Relaxed structures from a DFT study of these cases:
- the reaction MoCl5 → MoCl4* + Cl* at a full inhibitor layer of (dimethylamino)trimethylsilane (bound by SiMe3(NMe2) + H* → SiC3H9* + C2H7N; 3.4 per nm²), less one molecule per cell, on amorphous TiO2 with 4.1 OH per nm²
- the reaction O-[C3H9Si]* + MoCl5 → O-MoCl4* + [C3H9Si]Cl at a full inhibitor layer of (dimethylamino)trimethylsilane (bound by SiMe3(NMe2) + H* → SiC3H9* + C2H7N; 3.4 per nm²), less one molecule per cell, on amorphous TiO2 with 4.1 OH per nm²
- MoCl5 adsorbed on a full inhibitor layer of (dimethylamino)trimethylsilane (bound by SiMe3(NMe2) + H* → SiC3H9* + C2H7N; 3.4 per nm²), less one molecule per cell, on amorphous TiO2 with 4.1 OH per nm²
- the reaction O-H* + MoCl5 → O-MoCl4* + HCl at a full inhibitor layer of (dimethylamino)trimethylsilane (bound by SiMe3(NMe2) + H* → SiC3H9* + C2H7N; 3.4 per nm²), less one molecule per cell, on amorphous TiO2 with 4.1 OH per nm²
- the reaction MoCl5 → MoCl4* + Cl* at a full inhibitor layer of (dimethylamino)trimethylsilane (bound by SiMe3(NMe2) + H* → SiC3H9* + C2H7N; 3.4 per nm²) on amorphous TiO2 with 4.1 OH per nm²
- MoCl5 adsorbed on a full inhibitor layer of (dimethylamino)trimethylsilane (bound by SiMe3(NMe2) + H* → SiC3H9* + C2H7N; 3.4 per nm²) on amorphous TiO2 with 4.1 OH per nm²
- the reaction O-[C3H9Si]* + MoCl5 → O-MoCl4* + [C3H9Si]Cl at a full inhibitor layer of (dimethylamino)trimethylsilane (bound by SiMe3(NMe2) + H* → SiC3H9* + C2H7N; 3.4 per nm²) on amorphous TiO2 with 4.1 OH per nm²

They can include metastable forms and reference structures, such as a clean host or a free molecule. Learned potentials proposed many of the starting structures, and made any amorphous part.

A slab (C15Cl5H46MoO75Si5Ti36, net moment 1 μB), relaxed in r2SCAN+rVV10 with the first 47 atoms held:
183
Lattice="13 0 0 -6.5 11.2583 0 0 0 32.5" pbc="T T F"
O 7.145 3.862 6
O -3.152 5.491 6.403
O 4.19 3.112 6.476
O 3.922 0.177 6.751
Ti 8.773 4.061 6.781
O -2.293 8.465 6.923
O 9.6 2.466 7.042
Ti 5.65 3.967 7.07
Ti -2.344 6.75 7.476
Ti 3.905 1.723 7.724
O 5.365 5.664 7.66
Ti -2.189 10.043 7.885
O -0.652 6.258 7.987
Ti 9.406 1.253 8.396
O 8.118 4.448 8.43
O 4.618 8.38 8.356
O 4.009 11.092 8.418
O 5.609 2.754 8.466
O 7.615 0.843 8.588
O 2.293 1.978 8.579
O -0.467 9.516 8.633
O -3.709 9.711 8.83
Ti 5.281 6.845 9.042
O 4.681 0.531 9.054
O -3.212 6.684 9.059
O 7.301 7.459 9.077
O 1.489 4.777 9.332
O 6.505 10.214 9.358
Ti 4.756 9.804 9.48
Ti 6.247 1.338 9.596
Ti 8.244 5.801 9.605
Ti 0.101 5.889 9.558
Ti -5.105 9.102 9.731
O 9.809 2.031 9.945
O 3.756 6.204 9.909
Ti 1.299 1.832 10.098
Ti 0.307 9.35 10.187
O 2.165 9.78 10.227
O -0.526 1.768 10.281
O 6.402 5.481 10.282
O 0.693 7.411 10.531
Ti 2.87 4.807 10.566
O -1.097 5.112 10.661
O 4.293 3.589 10.766
O 5.373 8.192 10.752
O -0.17 11.157 10.923
O 1.778 0.325 10.963
O 6.78 2.584 11.074
Ti 10.978 1.406 11.201
O 8.901 5.04 11.151
O 1.813 3.072 11.344
O -1.379 8.968 11.252
O 4.434 10.677 11.289
Ti 5.805 4.251 11.449
O -4.341 8.81 11.425
Ti -2.456 4.942 11.835
Ti 2.682 10.117 11.955
O 8.865 0.715 12.063
O 10.748 3.061 12.102
O 1.928 5.517 12.085
Ti 1.487 7.285 12.306
Ti 5.068 7.487 12.339
Ti -2.775 8.586 12.337
O 4.641 5.586 12.441
O 3.114 8.078 12.366
O 0.932 9.361 12.436
O -2.442 6.757 12.544
Ti 7.564 1.827 12.638
Ti -0.702 10.482 12.647
O -2.67 10.665 12.724
Ti -4.377 11.255 12.701
O 6.802 6.959 12.954
O 11.84 1.167 13.107
Ti 1.795 3.3 13.198
O 6.262 3.905 13.34
O 6.406 0.706 13.501
O -5.678 10.242 13.51
O 2.028 1.553 13.593
O 5.37 8.838 13.588
O 8.51 2.778 13.839
O -2.274 4.72 13.794
Ti -1.532 2.972 13.896
O 0.191 3.634 13.932
O 0.507 6.923 13.912
O -1.26 9.114 13.898
O 3.441 10.439 13.926
Ti 5.375 10.748 13.881
H 0.226 6 14.021
Ti 7.277 8.293 14.035
O -3.829 8.141 14.069
O 3.223 3.92 14.154
Ti 4.738 4.842 14.204
Ti -2.985 6.411 14.421
Ti 7.613 3.97 14.95
O 8.465 5.539 14.994
O 4.42 6.417 15.044
Ti -0.493 8.307 15.285
O 1.256 8.994 15.391
H 4.567 1.406 15.544
O 10.874 2.425 15.497
O -1.67 6.813 15.524
Ti 2.721 9.969 15.566
O 5.763 11.073 15.574
H -3.962 11.195 15.627
O 5.809 4.16 15.77
O 6.752 7.978 15.754
H 0.77 2.459 16.184
H 6.116 1.096 16.338
Ti 5.074 7.55 16.321
H -4.432 9.614 16.29
O 3.95 8.951 16.422
O 8.945 0.269 16.458
C 5.111 1.5 16.489
O 8.198 3.125 16.458
H 2.75 3.665 16.528
C -4.459 10.69 16.457
Ti 9.556 1.965 16.676
Si 0.346 0.106 16.826
O -1.058 9.134 16.793
C 0.476 1.938 17.097
Si 5.148 3.268 17.057
H 4.611 0.854 17.216
C 3.432 3.94 17.33
H -3.847 10.882 17.344
H 3.445 5.027 17.418
H -0.457 2.373 17.453
H 1.247 2.124 17.848
O 5.065 6.867 17.994
H -0.15 6.492 18.134
H 1.265 7.558 18.119
H 6.182 9.449 18.25
O 10.196 2.136 18.343
H 3.03 3.547 18.266
C 6.16 10.537 18.338
Si -0.833 8.869 18.406
H 5.129 10.847 18.523
H 7.083 2.91 18.563
C 6.157 3.479 18.606
C 0.293 7.382 18.592
H -2.984 7.689 18.645
H 0.886 10.635 18.597
H 6.405 4.529 18.771
H 3.311 9.017 18.97
H -3.161 9.375 19.126
H -0.674 11.247 19.139
C -2.495 8.51 19.177
C -0.017 10.373 19.156
H -6.237 10.805 19.211
H -2.442 5.051 19.402
H 5.578 3.125 19.464
H 8.847 4.627 19.46
Si 4.749 7.083 19.615
H 0.48 7.153 19.645
Cl 3.045 1.139 19.827
H 2.741 5.631 19.795
Si 10.262 2.651 19.914
C 9.813 4.46 19.941
C 3.769 8.658 19.894
H -0.279 2.987 19.968
H 7.04 7.918 20.069
H 4.2 4.697 20.153
H -2.403 8.217 20.226
H 0.275 10.192 20.194
C 3.722 5.669 20.273
H 4.399 9.46 20.281
H 6.919 6.196 20.439
H -0.701 1.355 20.501
C -0.999 2.405 20.549
C 6.39 7.15 20.497
H 8.034 1.766 20.556
H 2.969 8.478 20.617
H 9.296 0.558 20.8
C 9.06 1.621 20.9
H 9.753 4.848 20.961
H 3.563 5.832 21.344
H -0.927 2.727 21.592
H 6.249 7.389 21.554
Cl -4.985 10.422 21.803
Mo 3.286 0.632 21.994
H 9.095 1.874 21.963
Cl 5.042 2.126 22.106
Cl -1.872 10.231 22.623
Cl 2.109 1.885 23.412

A slab (C15Cl5H46MoO75Si5Ti36, net moment 1 μB), relaxed in r2SCAN+rVV10 with the first 47 atoms held:
183
Lattice="13 0 0 -6.5 11.2583 0 0 0 32.5" pbc="T T F"
O 7.145 3.862 6
O -3.152 5.491 6.403
O 4.19 3.112 6.476
O 3.922 0.177 6.751
Ti 8.773 4.061 6.781
O -2.293 8.465 6.923
O 9.6 2.466 7.042
Ti 5.65 3.967 7.07
Ti -2.344 6.75 7.476
Ti 3.905 1.723 7.724
O 5.365 5.664 7.66
Ti -2.189 10.043 7.885
O -0.652 6.258 7.987
Ti 9.406 1.253 8.396
O 8.118 4.448 8.43
O 4.618 8.38 8.356
O 4.009 11.092 8.418
O 5.609 2.754 8.466
O 7.615 0.843 8.588
O 2.293 1.978 8.579
O -0.467 9.516 8.633
O -3.709 9.711 8.83
Ti 5.281 6.845 9.042
O 4.681 0.531 9.054
O -3.212 6.684 9.059
O 7.301 7.459 9.077
O 1.489 4.777 9.332
O 6.505 10.214 9.358
Ti 4.756 9.804 9.48
Ti 6.247 1.338 9.596
Ti 8.244 5.801 9.605
Ti 0.101 5.889 9.558
Ti -5.105 9.102 9.731
O 9.809 2.031 9.945
O 3.756 6.204 9.909
Ti 1.299 1.832 10.098
Ti 0.307 9.35 10.187
O 2.165 9.78 10.227
O -0.526 1.768 10.281
O 6.402 5.481 10.282
O 0.693 7.411 10.531
Ti 2.87 4.807 10.566
O -1.097 5.112 10.661
O 4.293 3.589 10.766
O 5.373 8.192 10.752
O -0.17 11.157 10.923
O 1.778 0.325 10.963
O 6.778 2.585 11.075
Ti 10.978 1.404 11.2
O 8.9 5.042 11.151
O 1.816 3.073 11.342
O -1.38 8.97 11.252
O 4.436 10.675 11.289
O -4.341 8.81 11.426
Ti 5.802 4.254 11.451
Ti -2.457 4.945 11.834
Ti 2.685 10.112 11.956
O 8.872 0.711 12.062
O 10.749 3.062 12.097
O 1.927 5.516 12.085
Ti 1.487 7.285 12.306
Ti 5.07 7.485 12.338
Ti -2.775 8.587 12.338
O 4.635 5.586 12.441
O 3.115 8.078 12.365
O 0.933 9.36 12.436
O -2.443 6.758 12.545
Ti 7.567 1.82 12.63
Ti 2.124 0 12.702
Ti -0.701 10.482 12.65
O -2.67 10.666 12.726
O 6.804 6.956 12.951
O 11.842 1.166 13.107
Ti 1.792 3.304 13.195
O 6.247 3.91 13.347
O 6.411 0.703 13.505
O -5.671 10.245 13.519
O 2.029 1.556 13.593
O 5.376 8.84 13.581
O 8.502 2.795 13.815
O -2.273 4.723 13.791
Ti -1.533 2.974 13.885
O 0.188 3.64 13.92
O 0.512 6.925 13.914
O -1.256 9.114 13.898
O 3.444 10.438 13.93
Ti 5.378 10.748 13.884
H 0.231 6.002 14.024
Ti 7.28 8.292 14.031
O -3.828 8.139 14.071
O 3.209 3.923 14.167
Ti 4.725 4.843 14.208
Ti -2.986 6.41 14.426
Ti 7.597 3.969 14.94
O 8.47 5.528 15.004
O 4.409 6.418 15.043
Ti -0.487 8.311 15.289
O 1.264 8.998 15.4
O 10.856 2.433 15.481
O -1.67 6.816 15.527
H 4.371 1.458 15.564
Ti 2.737 9.964 15.575
O 5.758 11.063 15.58
O 6.755 7.961 15.745
H -3.994 10.899 15.718
O 5.791 4.164 15.78
H 1.056 2.318 16.011
H 5.947 1.082 16.275
Ti 5.082 7.536 16.322
O 8.16 3.089 16.431
O 3.967 8.94 16.423
O 8.998 0.253 16.496
C 4.968 1.525 16.479
H 2.728 3.863 16.577
H -4.58 9.471 16.591
C -4.531 10.559 16.605
Ti 9.551 1.974 16.672
Si 0.318 0.128 16.844
O -1.045 9.155 16.786
C 0.597 1.957 16.932
H -0.319 2.519 17.105
Si 5.106 3.283 17.063
H 4.482 0.9 17.233
C 3.432 4.033 17.39
H -3.912 10.842 17.463
H 3.514 5.106 17.562
H 1.287 2.17 17.751
H -2.649 5.389 17.926
O 5.093 6.87 18.003
H 1.222 7.447 18.081
H -0.295 6.533 18.162
O 10.205 2.277 18.317
H 3.01 3.592 18.297
Si -0.726 8.966 18.396
H 5.932 9.668 18.382
H 1.158 10.582 18.424
C 6.019 10.756 18.397
H 7.049 2.819 18.544
H 8.736 5.001 18.518
H 5.021 11.176 18.543
C 6.13 3.396 18.615
C 0.253 7.379 18.587
C 9.787 5.07 18.808
H -3.012 8.112 18.82
H 6.386 4.431 18.851
H 3.559 9.191 18.896
H 6.162 0.084 18.968
H -0.198 4.018 19.013
C 0.253 10.424 19.016
C -2.352 8.837 19.301
H -2.865 9.802 19.311
H 6.625 11.03 19.265
H 5.54 2.994 19.445
Si 10.425 3.449 19.473
H -3.12 5.858 19.561
H 0.449 7.148 19.638
Si 4.804 7.153 19.618
C -0.752 3.585 19.848
C 3.711 8.66 19.836
H 2.924 5.568 19.948
H 7.023 8.21 19.99
Cl 2.653 1.332 20.078
H -0.323 2.604 20.066
H 0.553 10.278 20.057
H 2.729 8.366 20.213
H 4.457 4.768 20.321
H 7.085 6.479 20.329
H -2.198 8.529 20.339
C 3.912 5.708 20.393
C 6.471 7.377 20.432
H 4.144 9.371 20.544
H -0.59 4.222 20.723
H 8.42 2.802 20.772
C 9.485 2.915 20.989
H 9.856 1.954 21.354
H 3.764 5.93 21.455
H 6.351 7.583 21.499
H 9.589 3.642 21.798
Cl 4.887 0.259 22.073
Mo 2.593 0.472 22.147
Cl 0.298 0.744 22.163
Cl -4.145 9.546 22.475
Cl 2.777 1.945 23.812

A slab (C15Cl5H46MoO75Si5Ti36, net moment 1 μB), relaxed in r2SCAN+rVV10 with the first 47 atoms held:
183
Lattice="13 0 0 -6.5 11.2583 0 0 0 32.5" pbc="T T F"
O 7.145 3.862 6
O -3.152 5.491 6.403
O 4.19 3.112 6.476
O 3.922 0.177 6.751
Ti 8.773 4.061 6.781
O -2.293 8.465 6.923
O 9.6 2.466 7.042
Ti 5.65 3.967 7.07
Ti -2.344 6.75 7.476
Ti 3.905 1.723 7.724
O 5.365 5.664 7.66
Ti -2.189 10.043 7.885
O -0.652 6.258 7.987
Ti 9.406 1.253 8.396
O 8.118 4.448 8.43
O 4.618 8.38 8.356
O 4.009 11.092 8.418
O 5.609 2.754 8.466
O 7.615 0.843 8.588
O 2.293 1.978 8.579
O -0.467 9.516 8.633
O -3.709 9.711 8.83
Ti 5.281 6.845 9.042
O 4.681 0.531 9.054
O -3.212 6.684 9.059
O 7.301 7.459 9.077
O 1.489 4.777 9.332
O 6.505 10.214 9.358
Ti 4.756 9.804 9.48
Ti 6.247 1.338 9.596
Ti 8.244 5.801 9.605
Ti 0.101 5.889 9.558
Ti -5.105 9.102 9.731
O 9.809 2.031 9.945
O 3.756 6.204 9.909
Ti 1.299 1.832 10.098
Ti 0.307 9.35 10.187
O 2.165 9.78 10.227
O -0.526 1.768 10.281
O 6.402 5.481 10.282
O 0.693 7.411 10.531
Ti 2.87 4.807 10.566
O -1.097 5.112 10.661
O 4.293 3.589 10.766
O 5.373 8.192 10.752
O -0.17 11.157 10.923
O 1.778 0.325 10.963
O 6.779 2.584 11.074
Ti 10.978 1.406 11.2
O 8.902 5.041 11.151
O 1.813 3.073 11.344
O -1.379 8.969 11.254
O 4.436 10.676 11.289
Ti 5.805 4.252 11.45
O -4.341 8.806 11.424
Ti -2.455 4.943 11.835
Ti 2.683 10.114 11.955
O 8.867 0.713 12.063
O 10.748 3.062 12.102
O 1.928 5.516 12.085
Ti 1.486 7.285 12.305
Ti 5.07 7.487 12.339
Ti -2.777 8.586 12.337
O 4.64 5.588 12.44
O 3.114 8.078 12.366
O 0.933 9.36 12.436
O -2.441 6.757 12.546
Ti 7.565 1.823 12.636
Ti -0.703 10.481 12.649
Ti 2.123 0.002 12.703
O -2.672 10.664 12.724
O 6.803 6.959 12.955
O 11.841 1.168 13.105
Ti 1.795 3.305 13.197
O 6.26 3.91 13.341
O 6.407 0.705 13.501
O -5.675 10.245 13.51
O 2.031 1.558 13.595
O 5.373 8.84 13.586
O 8.508 2.78 13.834
O -2.273 4.72 13.795
Ti -1.533 2.972 13.894
O 0.19 3.635 13.93
O 0.502 6.921 13.908
O -1.256 9.116 13.901
O 3.443 10.437 13.926
Ti 5.376 10.749 13.88
H 0.222 5.997 14.015
Ti 7.278 8.295 14.035
O -3.828 8.142 14.069
O 3.221 3.926 14.156
Ti 4.736 4.847 14.205
Ti -2.985 6.411 14.422
Ti 7.611 3.972 14.946
O 8.466 5.54 14.994
O 4.421 6.422 15.046
Ti -0.49 8.305 15.287
O 1.263 8.979 15.392
O 10.868 2.421 15.494
O -1.671 6.814 15.528
H 4.553 1.412 15.551
Ti 2.723 9.962 15.565
O 5.763 11.075 15.573
H -3.962 11.178 15.633
O 5.809 4.164 15.77
O 6.756 7.981 15.755
H 0.798 2.455 16.152
H 6.107 1.101 16.334
Ti 5.079 7.552 16.325
H -4.443 9.608 16.314
O 3.957 8.954 16.427
O 8.936 0.262 16.452
C 5.103 1.506 16.492
O 8.195 3.122 16.452
H 2.751 3.678 16.528
C -4.463 10.687 16.468
Ti 9.549 1.957 16.669
Si 0.344 0.117 16.823
O -1.049 9.139 16.794
C 0.486 1.951 17.068
Si 5.146 3.275 17.058
H 4.608 0.862 17.222
C 3.433 3.952 17.33
H -0.448 2.4 17.404
H 3.448 5.04 17.416
H -3.851 10.887 17.353
H 1.248 2.143 17.827
O 5.075 6.871 17.999
H -0.151 6.504 18.14
H 1.269 7.563 18.129
O 10.186 2.123 18.339
H 3.028 3.563 18.267
H 6.173 9.486 18.278
C 6.147 10.576 18.345
Si -0.823 8.883 18.408
H 5.114 10.887 18.513
H 7.09 2.924 18.551
C 6.158 3.482 18.604
C 0.295 7.391 18.6
H 0.899 10.65 18.587
H -2.984 7.723 18.655
H 6.395 4.534 18.78
H -2.33 5.108 19.002
H 3.245 8.963 19.011
H 5.843 0.003 19.139
H -3.144 9.412 19.132
H 8.948 4.783 19.194
C -2.486 8.541 19.183
C -0.001 10.387 19.151
H -6.259 10.863 19.218
H 5.586 3.113 19.461
Si 4.758 7.078 19.621
C 9.929 4.632 19.65
H 0.478 7.161 19.653
Cl 3.033 1.177 19.826
Si 10.3 2.815 19.839
H -0.227 3.052 19.839
H 2.748 5.631 19.798
C 3.778 8.649 19.911
H 4.206 4.69 20.144
H 7.04 7.927 20.087
H -2.395 8.249 20.233
H 4.417 9.477 20.219
H 0.298 10.205 20.188
C 3.731 5.662 20.273
H 6.939 6.197 20.424
H -0.713 1.499 20.531
C -0.965 2.562 20.479
C 6.4 7.144 20.502
H 8.049 2.106 20.61
H 9.939 5.156 20.609
H 3.037 8.484 20.698
H 9.27 0.889 20.99
C 9.075 1.964 20.957
H 3.576 5.817 21.346
H -0.866 2.978 21.485
H 6.258 7.361 21.564
Cl -4.987 10.443 21.797
Mo 3.3 0.634 21.981
H 9.137 2.348 21.979
Cl 5.028 2.159 22.114
Cl -1.858 10.241 22.619
Cl 2.138 1.849 23.451

A slab (C15H46O75Si5Ti36), relaxed in r2SCAN+rVV10 with the first 47 atoms held:
177
Lattice="13 0 0 -6.5 11.2583 0 0 0 30" pbc="T T F"
O 7.145 3.862 6
O -3.152 5.491 6.403
O 4.19 3.112 6.476
O 3.922 0.177 6.751
Ti 8.773 4.061 6.781
O -2.293 8.465 6.923
O 9.6 2.466 7.042
Ti 5.65 3.967 7.07
Ti -2.344 6.75 7.475
Ti 3.905 1.723 7.724
O 5.365 5.664 7.66
Ti -2.189 10.043 7.885
O -0.652 6.258 7.987
Ti 9.406 1.253 8.396
O 8.118 4.448 8.43
O 4.618 8.38 8.356
O 4.009 11.092 8.418
O 5.609 2.754 8.466
O 7.615 0.843 8.588
O 2.293 1.978 8.579
O -0.467 9.516 8.633
O -3.709 9.711 8.83
Ti 5.281 6.845 9.042
O 4.681 0.531 9.054
O -3.212 6.684 9.059
O 7.301 7.459 9.077
O 1.489 4.777 9.332
O 6.505 10.214 9.357
Ti 4.756 9.804 9.48
Ti 6.247 1.338 9.596
Ti 8.244 5.801 9.605
Ti 0.101 5.889 9.558
Ti -5.105 9.102 9.731
O 9.809 2.031 9.945
O 3.756 6.204 9.909
Ti 1.299 1.832 10.098
Ti 0.307 9.35 10.187
O 2.165 9.78 10.227
O -0.526 1.768 10.281
O 6.402 5.481 10.282
O 0.693 7.411 10.531
Ti 2.87 4.807 10.566
O -1.097 5.112 10.661
O 4.293 3.589 10.766
O 5.373 8.192 10.752
O -0.17 11.157 10.923
O 1.778 0.325 10.963
O 6.779 2.584 11.074
Ti 10.977 1.405 11.2
O 8.901 5.042 11.152
O 1.815 3.071 11.345
O -1.379 8.968 11.252
O 4.437 10.674 11.291
Ti 5.803 4.254 11.45
O -4.34 8.813 11.427
Ti -2.455 4.944 11.835
Ti 2.685 10.111 11.955
O 8.875 0.712 12.059
O 10.752 3.063 12.098
O 1.925 5.516 12.085
Ti 1.485 7.283 12.306
Ti 5.067 7.484 12.337
Ti -2.773 8.587 12.338
O 4.633 5.585 12.437
O 3.113 8.077 12.364
O 0.933 9.362 12.436
O -2.441 6.758 12.546
Ti 7.57 1.82 12.626
Ti -0.7 10.483 12.651
O -2.668 10.667 12.725
Ti -4.377 11.254 12.7
O 6.801 6.955 12.951
O 11.838 1.166 13.109
Ti 1.792 3.296 13.198
O 6.249 3.912 13.344
O 6.414 0.704 13.503
O -5.678 10.242 13.511
O 2.026 1.55 13.596
O 5.371 8.837 13.585
O 8.507 2.796 13.81
O -2.27 4.723 13.793
Ti -1.534 2.973 13.891
O 0.188 3.632 13.929
O 0.51 6.928 13.916
O -1.258 9.115 13.899
O 3.441 10.438 13.931
Ti 5.375 10.747 13.881
H 0.231 6.005 14.027
Ti 7.277 8.291 14.03
O -3.831 8.137 14.072
O 3.213 3.918 14.162
Ti 4.724 4.844 14.204
Ti -2.985 6.411 14.425
Ti 7.599 3.972 14.933
O 8.47 5.531 15.001
O 4.402 6.42 15.036
Ti -0.494 8.315 15.295
O 1.256 9 15.408
H 4.439 1.453 15.522
O 10.859 2.433 15.492
O -1.67 6.818 15.53
Ti 2.731 9.965 15.575
O 5.759 11.064 15.577
O 6.752 7.963 15.746
H -3.984 10.991 15.661
O 5.795 4.173 15.774
H 0.986 2.368 16.104
H 6.003 1.087 16.26
Ti 5.076 7.538 16.315
C 5.016 1.517 16.449
O 8.161 3.091 16.425
O 3.96 8.942 16.424
O 8.99 0.254 16.496
H -4.517 9.505 16.473
C -4.5 10.592 16.537
H 2.737 3.809 16.56
Ti 9.547 1.973 16.674
Si 0.333 0.106 16.834
O -1.059 9.16 16.79
C 0.563 1.936 17.012
Si 5.121 3.273 17.047
H 4.521 0.878 17.184
H -0.365 2.457 17.24
C 3.433 3.986 17.377
H -3.878 10.85 17.399
H 3.492 5.059 17.558
H 1.268 2.118 17.826
H -2.563 5.36 17.934
O 5.083 6.862 17.991
H 1.187 7.486 18.124
H -0.313 6.549 18.229
O 10.176 2.265 18.333
H 3.019 3.527 18.278
H 6.008 9.573 18.332
H 8.781 5.042 18.448
Si -0.777 8.984 18.408
C 6.076 10.661 18.377
H 7.058 2.818 18.534
H 1.097 10.612 18.463
H 5.073 11.058 18.548
C 6.143 3.404 18.599
C 0.22 7.414 18.633
H 6.41 4.441 18.812
C 9.818 5.072 18.79
H -3.072 8.137 18.767
H 3.383 9.044 18.916
H 6.091 0.111 18.97
C 0.182 10.453 19.038
H -0.22 3.891 19.197
H 6.695 10.917 19.243
C -2.423 8.852 19.279
H -2.937 9.816 19.297
H 5.555 3.026 19.441
Si 10.355 3.434 19.499
H -3.096 5.864 19.539
Si 4.795 7.113 19.611
H 0.424 7.213 19.689
H 2.836 5.616 19.894
C 3.761 8.657 19.865
C -0.85 3.505 20.001
H 7.065 8.04 19.994
H 0.464 10.313 20.086
H 4.329 4.726 20.216
H -0.476 2.514 20.272
C 3.833 5.688 20.334
H 7.024 6.312 20.343
H -2.302 8.522 20.314
H 4.328 9.459 20.339
C 6.462 7.244 20.438
H 2.9 8.432 20.499
H 8.244 2.91 20.687
H -0.722 4.16 20.867
C 9.302 2.946 20.956
H 9.586 1.957 21.324
H 3.705 5.872 21.406
H 6.354 7.461 21.505
H 9.414 3.655 21.78

A slab (C15H46O75Si5Ti36), relaxed in r2SCAN+rVV10 with the first 47 atoms held:
177
Lattice="13 0 0 -6.5 11.2583 0 0 0 30" pbc="T T F"
O 7.145 3.862 6
O -3.152 5.491 6.403
O 4.19 3.112 6.476
O 3.922 0.177 6.751
Ti 8.773 4.061 6.781
O -2.293 8.465 6.923
O 9.6 2.466 7.042
Ti 5.65 3.967 7.07
Ti -2.344 6.75 7.475
Ti 3.905 1.723 7.724
O 5.365 5.664 7.66
Ti -2.189 10.043 7.885
O -0.652 6.258 7.987
Ti 9.406 1.253 8.396
O 8.118 4.448 8.43
O 4.618 8.38 8.356
O 4.009 11.092 8.418
O 5.609 2.754 8.466
O 7.615 0.843 8.588
O 2.293 1.978 8.579
O -0.467 9.516 8.633
O -3.709 9.711 8.83
Ti 5.281 6.845 9.042
O 4.681 0.531 9.054
O -3.212 6.684 9.059
O 7.301 7.459 9.077
O 1.489 4.777 9.332
O 6.505 10.214 9.357
Ti 4.756 9.804 9.48
Ti 6.247 1.338 9.596
Ti 8.244 5.801 9.605
Ti 0.101 5.889 9.558
Ti -5.105 9.102 9.731
O 9.809 2.031 9.945
O 3.756 6.204 9.909
Ti 1.299 1.832 10.098
Ti 0.307 9.35 10.187
O 2.165 9.78 10.227
O -0.526 1.768 10.281
O 6.402 5.481 10.282
O 0.693 7.411 10.531
Ti 2.87 4.807 10.566
O -1.097 5.112 10.661
O 4.293 3.589 10.766
O 5.373 8.192 10.752
O -0.17 11.157 10.923
O 1.778 0.325 10.963
O 6.779 2.584 11.073
Ti 10.977 1.405 11.201
O 8.902 5.042 11.151
O 1.814 3.072 11.345
O -1.378 8.967 11.252
O 4.437 10.674 11.29
Ti 5.803 4.253 11.45
O -4.34 8.815 11.427
Ti -2.455 4.944 11.836
Ti 2.685 10.111 11.955
O 8.874 0.712 12.061
O 10.752 3.063 12.099
O 1.926 5.519 12.083
Ti 1.486 7.284 12.307
Ti 5.068 7.485 12.338
Ti -2.772 8.586 12.338
O 4.635 5.585 12.438
O 3.114 8.078 12.365
O 0.933 9.362 12.436
O -2.441 6.758 12.546
Ti 7.569 1.821 12.628
Ti -0.7 10.483 12.651
O -2.668 10.666 12.725
Ti -4.377 11.25 12.7
O 6.801 6.955 12.949
O 11.837 1.165 13.109
Ti 1.792 3.291 13.199
O 6.25 3.909 13.343
O 6.415 0.704 13.503
O -5.677 10.24 13.515
O 2.026 1.545 13.596
O 5.371 8.836 13.587
O 8.508 2.797 13.81
O -2.269 4.723 13.793
Ti -1.534 2.972 13.892
O 0.189 3.63 13.93
O 0.511 6.928 13.915
O -1.257 9.114 13.898
O 3.441 10.437 13.931
Ti 5.375 10.745 13.883
H 0.233 6.004 14.028
Ti 7.278 8.289 14.031
O -3.83 8.138 14.071
O 3.212 3.916 14.161
Ti 4.724 4.842 14.204
Ti -2.984 6.411 14.426
Ti 7.599 3.972 14.933
O 8.471 5.531 15.001
O 4.402 6.418 15.035
Ti -0.492 8.314 15.294
O 1.258 8.999 15.406
H 4.438 1.452 15.523
O 10.859 2.433 15.492
O -1.669 6.817 15.529
Ti 2.732 9.965 15.576
O 5.758 11.064 15.578
O 6.752 7.959 15.746
H -3.987 10.996 15.664
O 5.795 4.171 15.773
H 0.976 2.373 16.108
H 6.002 1.086 16.262
Ti 5.075 7.535 16.316
O 8.162 3.09 16.424
O 3.961 8.94 16.423
O 8.99 0.255 16.495
C 5.015 1.516 16.45
H -4.519 9.508 16.473
C -4.503 10.595 16.539
H 2.735 3.806 16.56
Ti 9.548 1.973 16.676
Si 0.33 0.107 16.837
O -1.055 9.157 16.791
C 0.557 1.937 17.016
Si 5.12 3.272 17.047
H 4.52 0.879 17.186
H -0.371 2.456 17.249
C 3.432 3.985 17.376
H -3.881 10.851 17.403
H 3.49 5.058 17.557
H 1.265 2.12 17.828
H -2.558 5.36 17.941
O 5.082 6.859 17.991
H 1.192 7.484 18.13
H -0.307 6.546 18.235
O 10.176 2.266 18.335
H 3.019 3.526 18.277
H 6.003 9.574 18.333
Si -0.774 8.981 18.409
C 6.072 10.662 18.379
H 7.056 2.816 18.536
H 8.783 5.043 18.45
H 1.101 10.61 18.466
H 5.069 11.06 18.549
C 6.143 3.404 18.598
C 0.224 7.412 18.638
H 6.412 4.44 18.811
C 9.82 5.072 18.795
H -3.07 8.136 18.767
H 3.383 9.042 18.918
H 6.093 0.11 18.968
C 0.184 10.452 19.039
H -0.221 3.887 19.209
H 6.69 10.917 19.245
C -2.42 8.85 19.278
H -2.934 9.814 19.298
H 5.553 3.029 19.441
Si 10.353 3.432 19.503
H -3.096 5.863 19.545
Si 4.794 7.111 19.613
H 0.426 7.214 19.694
H 2.834 5.615 19.897
C 3.761 8.655 19.866
C -0.853 3.501 20.01
H 7.068 8.032 19.989
H 0.463 10.313 20.087
H 4.327 4.724 20.218
H -0.481 2.51 20.283
C 3.832 5.686 20.336
H -2.299 8.519 20.314
H 4.328 9.457 20.34
H 7.02 6.306 20.351
C 6.462 7.242 20.439
H 2.9 8.43 20.5
H 8.237 2.917 20.688
H -0.728 4.155 20.877
C 9.295 2.943 20.957
H 9.572 1.95 21.32
H 3.706 5.871 21.407
H 6.354 7.468 21.503
H 9.414 3.647 21.785
